Relaxed structures from a DFT study of the hcp Ru(0001) / L12 Al3Zr(111) junction

They can include metastable forms and reference structures, such as a clean host or a free molecule. Learned potentials proposed many of the starting structures, and made any amorphous part.

The stack (45 Al, 65 Ru and 15 Zr atoms), relaxed in r2SCAN under constraints:
125
Lattice="9.8798 0 0 -4.9399 8.5562 0 0 0 34" pbc="T T F"
Ru 5.7 0.219 6.5
Ru 3.04 0.878 6.5
Ru 0.38 1.536 6.5
Ru 7.6 2.194 6.5
Ru 4.94 2.852 6.5
Ru 2.28 3.51 6.5
Ru -0.38 4.168 6.5
Ru 6.84 4.827 6.5
Ru 4.18 5.485 6.5
Ru 1.52 6.143 6.5
Ru -1.14 6.801 6.5
Ru -3.8 7.459 6.5
Ru 3.42 8.117 6.5
Ru 0 0 8.616
Ru 7.22 0.658 8.616
Ru 4.56 1.316 8.616
Ru 1.9 1.974 8.616
Ru -0.76 2.633 8.616
Ru 6.46 3.291 8.616
Ru 3.8 3.949 8.616
Ru 1.14 4.607 8.616
Ru -1.52 5.265 8.616
Ru 5.7 5.923 8.616
Ru 3.04 6.582 8.616
Ru 0.38 7.24 8.616
Ru -2.28 7.898 8.616
Ru 5.714 0.222 10.729
Ru 3.043 0.876 10.719
Ru 0.365 1.523 10.729
Ru 4.939 2.87 10.731
Ru 2.27 3.523 10.727
Ru 4.174 5.482 10.732
Ru 1.517 6.148 10.733
Ru -1.125 6.793 10.732
Ru -3.808 7.445 10.729
Ru 3.421 8.115 10.731
Ru 7.599 2.198 10.752
Ru -0.387 4.166 10.752
Ru 6.843 4.826 10.753
Ru 4.59 1.336 12.808
Ru 1.876 1.981 12.798
Ru 3.033 6.582 12.842
Ru -2.279 7.866 12.806
Ru 4.939 8.517 12.848
Ru 7.237 0.651 12.856
Ru -0.768 2.611 12.867
Ru 6.45 3.31 12.872
Ru 3.765 3.963 12.853
Ru 1.132 4.625 12.853
Ru -1.505 5.266 12.872
Ru 5.681 5.911 12.855
Ru 0.406 7.264 12.854
Ru 3.044 0.878 14.736
Ru 0.419 1.46 14.908
Ru 4.875 2.875 14.917
Ru 2.182 3.451 14.939
Ru -1.098 6.851 14.923
Ru 5.71 0.337 14.971
Ru 7.588 2.247 14.961
Ru -0.409 4.114 14.967
Ru 6.888 4.833 14.976
Ru 4.126 5.458 14.965
Ru 1.501 6.185 14.97
Ru -3.711 7.409 14.961
Ru 3.459 8.102 14.971
Al 7.862 0.882 17.092
Al 0.539 2.51 17.138
Al 3.205 3.769 17.117
Al 0.467 5.184 17.096
Al 5.447 5.179 17.098
Al -2.176 6.583 17.142
Al 0.365 7.823 17.123
Al -4.6 8.217 17.09
Al 5.524 2.141 17.185
Zr 2.924 0.907 17.272
Zr 2.95 6.592 17.349
Zr -2.001 3.74 17.409
Zr -0.354 0.917 19.618
Al 4.579 0.87 19.598
Al 2.139 2.329 19.595
Al 7.051 2.292 19.629
Al -0.33 3.75 19.631
Zr 4.614 3.739 19.627
Al -2.836 5.189 19.625
Al 2.13 5.151 19.604
Zr -0.368 6.579 19.621
Al 4.604 6.616 19.602
Al -2.838 8.041 19.592
Al 2.099 8.023 19.604
Al 1.308 0.895 21.992
Zr 6.24 0.889 21.981
Al -1.17 2.321 22.012
Al 3.763 2.307 21.993
Zr 1.297 3.749 21.98
Al 6.239 3.741 22.013
Al -1.176 5.171 22.013
Al 3.763 5.178 22.002
Zr -3.646 6.595 21.978
Al 1.305 6.597 22.003
Al -1.18 8.029 21.994
Al 3.764 8.016 22.001
Zr 2.945 0.892 24.374
Al 7.885 0.892 24.374
Al 0.475 2.318 24.374
Al 5.415 2.318 24.374
Zr -1.995 3.744 24.374
Al 2.945 3.744 24.374
Al 0.475 5.17 24.374
Al 5.415 5.17 24.374
Al -1.995 6.596 24.374
Zr 2.945 6.596 24.374
Al -4.465 8.022 24.374
Al 0.475 8.022 24.374
Zr -0.348 0.892 26.748
Al 4.592 0.892 26.748
Al 2.122 2.318 26.748
Al 7.062 2.318 26.748
Al -0.348 3.744 26.748
Zr 4.592 3.744 26.748
Al -2.818 5.17 26.748
Al 2.122 5.17 26.748
Zr -0.348 6.596 26.748
Al 4.592 6.596 26.748
Al -2.818 8.022 26.748
Al 2.122 8.022 26.748

The stack (45 Al, 65 Ru and 15 Zr atoms), relaxed in r2SCAN under constraints:
125
Lattice="9.8798 0 0 -4.9399 8.5562 0 0 0 34" pbc="T T F"
Ru 5.7 0.219 6.5
Ru 3.04 0.878 6.5
Ru 0.38 1.536 6.5
Ru 7.6 2.194 6.5
Ru 4.94 2.852 6.5
Ru 2.28 3.51 6.5
Ru -0.38 4.168 6.5
Ru 6.84 4.827 6.5
Ru 4.18 5.485 6.5
Ru 1.52 6.143 6.5
Ru -1.14 6.801 6.5
Ru -3.8 7.459 6.5
Ru 3.42 8.117 6.5
Ru 0 0 8.616
Ru 7.22 0.658 8.616
Ru 4.56 1.316 8.616
Ru 1.9 1.974 8.616
Ru -0.76 2.633 8.616
Ru 6.46 3.291 8.616
Ru 3.8 3.949 8.616
Ru 1.14 4.607 8.616
Ru -1.52 5.265 8.616
Ru 5.7 5.923 8.616
Ru 3.04 6.582 8.616
Ru 0.38 7.24 8.616
Ru -2.28 7.898 8.616
Ru 5.695 0.228 10.72
Ru 3.022 0.871 10.731
Ru 7.597 2.209 10.734
Ru 4.929 2.862 10.73
Ru -0.377 4.164 10.748
Ru 6.836 4.821 10.733
Ru 4.181 5.487 10.73
Ru 1.536 6.14 10.729
Ru -1.148 6.79 10.726
Ru -3.797 7.456 10.734
Ru 3.433 8.121 10.73
Ru 0.378 1.538 10.753
Ru 2.277 3.508 10.75
Ru 7.238 0.673 12.812
Ru 4.518 1.337 12.82
Ru -1.531 5.249 12.847
Ru 5.702 5.912 12.841
Ru 3.073 6.598 12.843
Ru 0.385 7.227 12.796
Ru 1.882 1.963 12.873
Ru -0.77 2.643 12.87
Ru 6.424 3.297 12.857
Ru 3.797 3.965 12.855
Ru 1.158 4.619 12.857
Ru -2.276 7.867 12.858
Ru -4.923 8.543 12.855
Ru 5.688 0.233 14.755
Ru 3.023 0.825 14.927
Ru 7.55 2.205 14.928
Ru 1.564 6.232 14.899
Ru -1.044 6.748 14.921
Ru 0.34 1.561 14.977
Ru 4.83 2.815 14.991
Ru 2.231 3.5 14.95
Ru -0.316 4.17 14.956
Ru 6.833 4.787 14.969
Ru 4.177 5.521 14.966
Ru -3.748 7.413 14.955
Ru 3.409 8.207 14.959
Al 0.848 0.083 17.101
Al 8.368 1.333 17.121
Al 6.016 2.876 17.128
Al -1.632 4.289 17.094
Al 3.376 4.289 17.084
Al 0.681 5.674 17.127
Al 3.246 6.963 17.075
Al -1.755 7.372 17.147
Al 3.469 1.629 17.219
Zr 5.807 5.754 17.348
Zr 0.875 8.534 17.286
Zr 0.892 2.878 17.399
Al 7.457 0.004 19.592
Zr 2.513 0.052 19.637
Al 0.044 1.436 19.619
Al 5.02 1.452 19.606
Al 2.553 2.889 19.627
Zr 7.487 2.874 19.618
Al 0.042 4.318 19.633
Al 5.002 4.292 19.607
Zr 2.505 5.72 19.614
Al -2.407 5.751 19.604
Al 0.032 7.162 19.601
Al 4.969 7.165 19.604
Al 4.182 0.032 22
Zr 9.111 0.029 21.977
Al 6.638 1.448 21.996
Al 1.7 1.462 22.014
Al -0.77 2.879 22.014
Zr 4.171 2.886 21.984
Al 1.697 4.309 22.013
Al 6.636 4.314 22.004
Zr -0.774 5.732 21.983
Al 4.177 5.735 22.001
Al -3.246 7.152 22.004
Al 1.693 7.168 21.993
Al 0.877 0.032 24.376
Zr 5.817 0.032 24.376
Al 3.347 1.458 24.376
Al 8.287 1.458 24.376
Zr 0.877 2.884 24.376
Al 5.817 2.884 24.376
Al -1.593 4.31 24.376
Al 3.347 4.31 24.376
Al 0.877 5.736 24.376
Zr 5.817 5.736 24.376
Al -1.593 7.162 24.376
Al 3.347 7.162 24.376
Zr 2.524 0.032 26.75
Al 7.464 0.032 26.75
Al 0.054 1.458 26.75
Al 4.994 1.458 26.75
Al 2.524 2.884 26.75
Zr 7.464 2.884 26.75
Al 0.054 4.31 26.75
Al 4.994 4.31 26.75
Al -2.416 5.736 26.75
Zr 2.524 5.736 26.75
Al 0.054 7.162 26.75
Al 4.994 7.162 26.75

The stack (45 Al, 65 Ru and 15 Zr atoms), relaxed in r2SCAN under constraints:
125
Lattice="9.8798 0 0 -4.9399 8.5562 0 0 0 34" pbc="T T F"
Ru 5.7 0.219 6.5
Ru 3.04 0.878 6.5
Ru 0.38 1.536 6.5
Ru 7.6 2.194 6.5
Ru 4.94 2.852 6.5
Ru 2.28 3.51 6.5
Ru -0.38 4.168 6.5
Ru 6.84 4.827 6.5
Ru 4.18 5.485 6.5
Ru 1.52 6.143 6.5
Ru -1.14 6.801 6.5
Ru -3.8 7.459 6.5
Ru 3.42 8.117 6.5
Ru 0 0 8.616
Ru 7.22 0.658 8.616
Ru 4.56 1.316 8.616
Ru 1.9 1.974 8.616
Ru -0.76 2.633 8.616
Ru 6.46 3.291 8.616
Ru 3.8 3.949 8.616
Ru 1.14 4.607 8.616
Ru -1.52 5.265 8.616
Ru 5.7 5.923 8.616
Ru 3.04 6.582 8.616
Ru 0.38 7.24 8.616
Ru -2.28 7.898 8.616
Ru 5.701 0.228 10.729
Ru 3.029 0.874 10.729
Ru 0.376 1.529 10.74
Ru 7.595 2.198 10.74
Ru 4.926 2.854 10.737
Ru 2.273 3.514 10.734
Ru -0.375 4.169 10.74
Ru 6.837 4.818 10.734
Ru 4.179 5.484 10.726
Ru 1.526 6.152 10.737
Ru -1.135 6.793 10.729
Ru -3.798 7.447 10.737
Ru 3.426 8.12 10.734
Ru 4.533 1.321 12.829
Ru -0.762 2.631 12.832
Ru 6.429 3.283 12.845
Ru 3.777 3.968 12.847
Ru 1.148 4.635 12.846
Ru 5.69 5.895 12.848
Ru 3.066 6.588 12.848
Ru 0.395 7.256 12.83
Ru -2.275 7.871 12.83
Ru -4.922 8.533 12.846
Ru 7.229 0.665 12.859
Ru 1.885 1.979 12.859
Ru -1.521 5.249 12.859
Ru 5.706 0.318 14.891
Ru 2.948 0.834 14.891
Ru 0.367 1.512 14.93
Ru 7.584 2.218 14.929
Ru 2.227 3.518 14.932
Ru -0.353 4.168 14.929
Ru 6.853 4.776 14.931
Ru -1.059 6.74 14.892
Ru 3.453 8.158 14.932
Ru 4.819 2.812 14.954
Ru 4.178 5.485 15.007
Ru 1.543 6.268 14.956
Ru -3.707 7.377 14.957
Al 8.312 1.129 17.062
Al 0.941 2.698 17.062
Al -1.665 4.093 17.061
Al 3.439 4.055 17.084
Al 5.795 5.573 17.082
Al 3.302 6.848 17.084
Al 3.468 1.279 17.231
Al -1.69 6.993 17.236
Al 0.881 8.216 17.236
Zr 5.919 2.59 17.347
Zr 0.793 5.436 17.349
Zr -4.057 8.45 17.347
Al 0.064 1.228 19.624
Al 5.006 1.2 19.635
Al 7.483 2.632 19.623
Zr 2.52 2.655 19.626
Al 0.048 4.06 19.625
Al 4.997 4.069 19.586
Zr -2.414 5.475 19.626
Al 2.537 5.494 19.586
Al 0.047 6.921 19.636
Al 5.002 6.912 19.586
Zr 2.55 8.346 19.624
Al -2.398 8.357 19.635
Al 1.707 1.211 22.013
Al 6.648 1.216 22.012
Zr -0.761 2.638 21.983
Al 4.186 2.642 22.008
Al 1.707 4.073 22.006
Al 6.642 4.059 22.006
Al -0.758 5.49 22.013
Zr 4.179 5.491 21.971
Al -3.238 6.922 22.006
Al 1.708 6.909 22.006
Zr -0.762 8.343 21.995
Al 4.187 8.341 22.006
Al 3.356 1.212 24.379
Al 8.296 1.212 24.379
Al 0.886 2.638 24.379
Zr 5.826 2.638 24.379
Al -1.584 4.064 24.379
Al 3.356 4.064 24.379
Zr 0.886 5.49 24.379
Al 5.826 5.49 24.379
Al -1.584 6.916 24.379
Al 3.356 6.916 24.379
Zr -4.054 8.342 24.379
Al 0.886 8.342 24.379
Al 0.063 1.212 26.754
Al 5.002 1.212 26.754
Zr 2.532 2.638 26.754
Al 7.472 2.638 26.754
Al 0.063 4.064 26.754
Al 5.002 4.064 26.754
Zr -2.407 5.49 26.754
Al 2.533 5.49 26.754
Al 0.063 6.916 26.754
Al 5.002 6.916 26.754
Al -2.407 8.342 26.754
Zr 2.533 8.342 26.754

The stack (45 Al, 65 Ru and 15 Zr atoms), relaxed in r2SCAN under constraints:
125
Lattice="9.8798 0 0 -4.9399 8.5562 0 0 0 34" pbc="T T F"
Ru 5.7 0.219 6.5
Ru 3.04 0.878 6.5
Ru 0.38 1.536 6.5
Ru 7.6 2.194 6.5
Ru 4.94 2.852 6.5
Ru 2.28 3.51 6.5
Ru -0.38 4.168 6.5
Ru 6.84 4.827 6.5
Ru 4.18 5.485 6.5
Ru 1.52 6.143 6.5
Ru -1.14 6.801 6.5
Ru -3.8 7.459 6.5
Ru 3.42 8.117 6.5
Ru 0 0 8.616
Ru 7.22 0.658 8.616
Ru 4.56 1.316 8.616
Ru 1.9 1.974 8.616
Ru -0.76 2.633 8.616
Ru 6.46 3.291 8.616
Ru 3.8 3.949 8.616
Ru 1.14 4.607 8.616
Ru -1.52 5.265 8.616
Ru 5.7 5.923 8.616
Ru 3.04 6.582 8.616
Ru 0.38 7.24 8.616
Ru -2.28 7.898 8.616
Ru 5.688 0.231 10.726
Ru 7.591 2.194 10.733
Ru 4.942 2.858 10.734
Ru 2.3 3.499 10.729
Ru -0.388 4.153 10.726
Ru 6.842 4.821 10.734
Ru 4.194 5.488 10.726
Ru 1.517 6.143 10.717
Ru -1.162 6.788 10.73
Ru 3.417 8.141 10.729
Ru 3.033 0.873 10.755
Ru 0.385 1.533 10.754
Ru -3.801 7.466 10.754
Ru 7.183 0.675 12.844
Ru 3.831 3.97 12.844
Ru 1.151 4.568 12.798
Ru -1.519 5.226 12.848
Ru 3.06 6.613 12.796
Ru 0.335 7.247 12.8
Ru 9.865 0.014 12.871
Ru 4.553 1.336 12.858
Ru 1.918 1.975 12.873
Ru -0.777 2.616 12.857
Ru 6.459 3.289 12.866
Ru 5.719 5.919 12.859
Ru -2.291 7.88 12.874
Ru 1.517 6.142 14.721
Ru 5.607 0.155 14.923
Ru 2.341 3.572 14.939
Ru -0.281 4.116 14.92
Ru 4.164 5.598 14.914
Ru 3.336 8.139 14.941
Ru 3.012 0.823 14.974
Ru 0.443 1.536 14.97
Ru 7.541 2.168 14.993
Ru 4.948 2.921 14.988
Ru 6.889 4.786 14.989
Ru -1.13 6.721 14.951
Ru -3.839 7.512 14.972
Al 6.703 0.479 17.093
Al 4.06 1.828 17.076
Al -0.917 1.922 17.078
Al 1.331 3.272 17.129
Al 3.946 4.51 17.098
Al -1.057 4.897 17.107
Al -3.428 6.136 17.077
Al 4.152 7.403 17.114
Al -0.828 7.765 17.129
Zr 1.559 6.145 17.228
Zr 1.55 0.445 17.404
Zr 6.489 3.297 17.481
Al -0.198 0.412 19.609
Zr 4.867 0.474 19.588
Al 7.394 1.73 19.622
Al 2.397 1.974 19.613
Zr -0.134 3.302 19.59
Al 4.681 3.296 19.623
Al 2.368 4.67 19.568
Al -2.486 4.864 19.622
Zr 4.855 6.113 19.585
Al -0.139 6.18 19.567
Al -2.489 7.503 19.612
Al 2.421 7.595 19.565
Zr 6.49 3.296 21.924
Zr 1.549 0.445 21.973
Al 6.501 0.44 21.966
Al -0.922 1.86 21.968
Al 4.012 1.876 21.969
Al 1.549 3.296 21.96
Al -0.923 4.736 21.963
Al 4.01 4.714 21.962
Zr 1.549 6.148 21.967
Al -3.382 6.153 21.968
Al -0.92 7.575 21.959
Al 4.019 7.573 21.957
Al 3.195 0.444 24.325
Zr 8.135 0.444 24.325
Al 0.725 1.87 24.325
Al 5.665 1.87 24.325
Al -1.744 3.296 24.325
Zr 3.195 3.296 24.325
Al 0.725 4.722 24.325
Al 5.665 4.722 24.325
Zr -1.744 6.148 24.325
Al 3.195 6.148 24.325
Al -4.214 7.574 24.325
Al 0.725 7.574 24.325
Al -0.098 0.444 26.699
Zr 4.842 0.444 26.699
Al 2.372 1.87 26.699
Al 7.312 1.87 26.699
Zr -0.098 3.296 26.699
Al 4.842 3.296 26.699
Al -2.568 4.722 26.699
Al 2.372 4.722 26.699
Al -0.098 6.148 26.699
Zr 4.842 6.148 26.699
Al -2.568 7.574 26.699
Al 2.372 7.574 26.699

The stack (45 Al, 65 Ru and 15 Zr atoms), relaxed in r2SCAN under constraints:
125
Lattice="9.8798 0 0 -4.9399 8.5562 0 0 0 34" pbc="T T F"
Ru 5.7 0.219 6.5
Ru 3.04 0.878 6.5
Ru 0.38 1.536 6.5
Ru 7.6 2.194 6.5
Ru 4.94 2.852 6.5
Ru 2.28 3.51 6.5
Ru -0.38 4.168 6.5
Ru 6.84 4.827 6.5
Ru 4.18 5.485 6.5
Ru 1.52 6.143 6.5
Ru -1.14 6.801 6.5
Ru -3.8 7.459 6.5
Ru 3.42 8.117 6.5
Ru 0 0 8.616
Ru 7.22 0.658 8.616
Ru 4.56 1.316 8.616
Ru 1.9 1.974 8.616
Ru -0.76 2.633 8.616
Ru 6.46 3.291 8.616
Ru 3.8 3.949 8.616
Ru 1.14 4.607 8.616
Ru -1.52 5.265 8.616
Ru 5.7 5.923 8.616
Ru 3.04 6.582 8.616
Ru 0.38 7.24 8.616
Ru -2.28 7.898 8.616
Ru 5.699 0.218 10.737
Ru 3.04 0.877 10.74
Ru 0.406 1.518 10.724
Ru 7.59 2.179 10.722
Ru 4.942 2.843 10.733
Ru 2.301 3.504 10.721
Ru -0.382 4.172 10.718
Ru 6.817 4.813 10.718
Ru 4.173 5.492 10.745
Ru 1.519 6.171 10.733
Ru -1.148 6.823 10.725
Ru 3.427 8.113 10.748
Ru -3.801 7.462 10.752
Ru -0.753 2.579 12.765
Ru 3.817 3.943 12.848
Ru 1.197 4.628 12.778
Ru -1.578 5.3 12.78
Ru 5.689 5.91 12.848
Ru 0.019 0.005 12.884
Ru 7.221 0.65 12.872
Ru 4.566 1.301 12.861
Ru 1.923 1.999 12.852
Ru 6.467 3.253 12.85
Ru 3.025 6.601 12.872
Ru 0.338 7.25 12.876
Ru -2.285 7.912 12.886
Ru -0.384 4.187 14.648
Ru 2.272 3.599 14.945
Ru 6.843 4.753 14.91
Ru 5.719 0.216 14.991
Ru 3.031 0.901 14.995
Ru 0.448 1.585 14.961
Ru 7.71 2.191 14.961
Ru 4.975 2.817 14.961
Ru 4.15 5.504 14.951
Ru 1.432 6.156 14.959
Ru -1.234 6.735 15.006
Ru -3.813 7.414 14.974
Ru 3.46 8.137 15.008
Zr -0.196 4.032 17.041
Al 4.666 4.168 17.038
Al 4.566 1.214 17.062
Al 2.116 2.474 17.108
Al 2.354 5.387 17.062
Al 4.606 6.903 17.068
Al 2.095 8.285 17.15
Al -0.54 1.103 17.162
Al -2.701 5.6 17.189
Al -0.135 6.94 17.188
Zr 6.931 2.676 17.396
Zr -2.831 8.34 17.389
Al 2.827 4.076 19.461
Al 0.442 5.51 19.488
Al 2.855 6.905 19.472
Al 7.851 1.082 19.591
Al 2.914 1.339 19.603
Zr 0.393 2.549 19.634
Al 5.203 2.699 19.587
Al -1.93 4.174 19.566
Zr 5.389 5.484 19.586
Al -1.946 6.843 19.622
Al -4.668 8.283 19.57
Zr 0.381 8.437 19.618
Zr 7.003 2.642 21.921
Al -0.411 4.088 21.944
Al -2.86 5.497 21.946
Zr 2.063 5.495 21.928
Al 4.517 6.919 21.947
Zr -2.892 8.355 21.943
Al -0.424 1.196 21.97
Al 4.52 1.238 21.972
Al 2.061 2.651 21.962
Al 4.527 4.073 21.951
Al -0.411 6.916 21.95
Al 2.062 8.342 21.954
Al 1.237 1.216 24.316
Al 6.177 1.216 24.316
Al -1.233 2.642 24.316
Zr 3.707 2.642 24.316
Al 1.237 4.068 24.316
Al 6.177 4.068 24.316
Zr -1.233 5.494 24.316
Al 3.707 5.494 24.316
Al -3.703 6.921 24.316
Al 1.237 6.921 24.316
Al -1.233 8.347 24.316
Zr 3.707 8.347 24.316
Al 2.883 1.216 26.69
Al 7.823 1.216 26.69
Zr 0.413 2.642 26.69
Al 5.353 2.642 26.69
Al -2.057 4.068 26.69
Al 2.883 4.068 26.69
Al 0.413 5.494 26.69
Zr 5.353 5.494 26.69
Al -2.057 6.921 26.69
Al 2.883 6.921 26.69
Al -4.527 8.347 26.69
Zr 0.413 8.347 26.69

The stack (45 Al, 65 Ru and 15 Zr atoms), relaxed in r2SCAN under constraints:
125
Lattice="9.8798 0 0 -4.9399 8.5562 0 0 0 34" pbc="T T F"
Ru 5.7 0.219 6.5
Ru 3.04 0.878 6.5
Ru 0.38 1.536 6.5
Ru 7.6 2.194 6.5
Ru 4.94 2.852 6.5
Ru 2.28 3.51 6.5
Ru -0.38 4.168 6.5
Ru 6.84 4.827 6.5
Ru 4.18 5.485 6.5
Ru 1.52 6.143 6.5
Ru -1.14 6.801 6.5
Ru -3.8 7.459 6.5
Ru 3.42 8.117 6.5
Ru 0 0 8.616
Ru 7.22 0.658 8.616
Ru 4.56 1.316 8.616
Ru 1.9 1.974 8.616
Ru -0.76 2.633 8.616
Ru 6.46 3.291 8.616
Ru 3.8 3.949 8.616
Ru 1.14 4.607 8.616
Ru -1.52 5.265 8.616
Ru 5.7 5.923 8.616
Ru 3.04 6.582 8.616
Ru 0.38 7.24 8.616
Ru -2.28 7.898 8.616
Ru 5.695 0.223 10.739
Ru 3.027 0.879 10.737
Ru 0.373 1.54 10.735
Ru 7.606 2.194 10.74
Ru 4.937 2.844 10.734
Ru 2.279 3.51 10.726
Ru -0.373 4.177 10.737
Ru 6.845 4.818 10.729
Ru 4.182 5.473 10.737
Ru 1.526 6.146 10.735
Ru -1.138 6.81 10.729
Ru -3.811 7.456 10.73
Ru 3.417 8.111 10.741
Ru 7.218 0.657 12.832
Ru 4.529 1.309 12.845
Ru 1.878 1.994 12.847
Ru -0.751 2.659 12.846
Ru 3.791 3.921 12.848
Ru 1.167 4.614 12.848
Ru -1.505 5.282 12.829
Ru 5.705 5.896 12.829
Ru 3.059 6.56 12.846
Ru -2.306 7.903 12.83
Ru 9.866 0.004 12.86
Ru 6.459 3.274 12.858
Ru 0.389 7.247 12.86
Ru 5.684 0.244 14.928
Ru 0.329 1.545 14.933
Ru 7.629 2.195 14.929
Ru 4.953 2.801 14.931
Ru 6.922 4.765 14.89
Ru 1.555 6.186 14.931
Ru -1.135 6.898 14.892
Ru -3.89 7.413 14.892
Ru 3.408 8.095 14.931
Ru 2.92 0.838 14.954
Ru 2.279 3.512 15.007
Ru -0.356 4.291 14.952
Ru 4.272 5.404 14.956
Al 8.92 0.734 17.062
Al 1.54 2.092 17.085
Al 6.317 2.135 17.062
Al 3.9 3.611 17.081
Al 1.406 4.883 17.085
Al 1.475 7.72 17.062
Al 6.295 5.038 17.235
Al -1.015 6.258 17.246
Al -3.369 7.878 17.229
Zr 4.023 0.629 17.347
Zr -1.105 3.477 17.349
Zr 3.927 6.485 17.348
Zr 0.623 0.694 19.625
Al 5.587 0.671 19.623
Al 3.1 2.108 19.586
Al 8.031 2.1 19.624
Al 0.641 3.533 19.586
Zr 5.569 3.516 19.625
Al -1.849 4.96 19.637
Al 3.105 4.95 19.586
Zr 0.654 6.385 19.626
Al 5.586 6.396 19.635
Al -1.83 7.795 19.635
Al 3.108 7.823 19.623
Al 2.29 0.682 22.008
Zr 7.223 0.678 21.983
Al -0.189 2.113 22.005
Al 4.746 2.098 22.005
Zr 2.283 3.531 21.971
Al 7.226 3.53 22.013
Al -0.188 4.948 22.007
Al 4.746 4.962 22.006
Zr -2.658 6.383 21.995
Al 2.291 6.381 22.006
Al -0.188 7.812 22.012
Al 4.751 7.807 22.013
Zr 3.931 0.678 24.379
Al 8.871 0.678 24.379
Al 1.461 2.104 24.379
Al 6.401 2.104 24.379
Zr -1.009 3.53 24.379
Al 3.931 3.53 24.379
Al 1.461 4.956 24.379
Al 6.401 4.956 24.379
Al -1.009 6.382 24.379
Zr 3.931 6.382 24.379
Al -3.479 7.808 24.379
Al 1.461 7.808 24.379
Zr 0.637 0.678 26.754
Al 5.577 0.678 26.754
Al 3.107 2.104 26.754
Al 8.047 2.104 26.754
Al 0.637 3.53 26.754
Zr 5.577 3.53 26.754
Al -1.832 4.956 26.754
Al 3.107 4.956 26.754
Zr 0.637 6.382 26.754
Al 5.577 6.382 26.754
Al -1.832 7.808 26.754
Al 3.107 7.808 26.754

One of the parted halves (45 Al and 15 Zr atoms), relaxed in r2SCAN with the first 24 atoms held:
60
Lattice="9.8798 0 0 -4.9399 8.5562 0 0 0 34" pbc="T T F"
Al 3.356 1.212 24.379
Al 8.296 1.212 24.379
Al 0.886 2.638 24.379
Zr 5.826 2.638 24.379
Al -1.584 4.064 24.379
Al 3.356 4.064 24.379
Zr 0.886 5.49 24.379
Al 5.826 5.49 24.379
Al -1.584 6.916 24.379
Al 3.356 6.916 24.379
Zr -4.054 8.342 24.379
Al 0.886 8.342 24.379
Al 0.063 1.212 26.754
Al 5.002 1.212 26.754
Zr 2.532 2.638 26.754
Al 7.472 2.638 26.754
Al 0.063 4.064 26.754
Al 5.002 4.064 26.754
Zr -2.407 5.49 26.754
Al 2.533 5.49 26.754
Al 0.063 6.916 26.754
Al 5.002 6.916 26.754
Al -2.407 8.342 26.754
Zr 2.533 8.342 26.754
Al 3.359 1.207 17.047
Al 8.299 1.217 17.046
Al 0.881 2.638 17.046
Al -1.581 4.059 17.046
Al 3.359 4.069 17.046
Al 5.821 5.49 17.046
Al -1.58 6.921 17.046
Al 3.359 6.911 17.046
Al 0.881 8.342 17.046
Zr 5.826 2.638 17.373
Zr 0.886 5.49 17.373
Zr -4.054 8.342 17.373
Al 0.05 1.233 19.587
Al 4.99 1.191 19.587
Al 7.495 2.638 19.587
Al 0.05 4.043 19.587
Al 4.99 4.085 19.588
Al 2.556 5.49 19.586
Al 0.05 6.937 19.587
Al 4.99 6.895 19.587
Al -2.384 8.342 19.587
Zr 2.532 2.638 19.666
Zr -2.407 5.49 19.666
Zr 2.532 8.342 19.666
Al 1.707 1.209 22.007
Al 6.647 1.215 22.007
Zr -0.762 2.638 21.983
Al 4.181 2.638 22.009
Al 1.707 4.067 22.007
Al 6.647 4.061 22.007
Al -0.759 5.49 22.009
Zr 4.178 5.49 21.983
Al -3.233 6.919 22.007
Al 1.707 6.913 22.007
Zr -0.762 8.342 21.983
Al 4.181 8.342 22.009
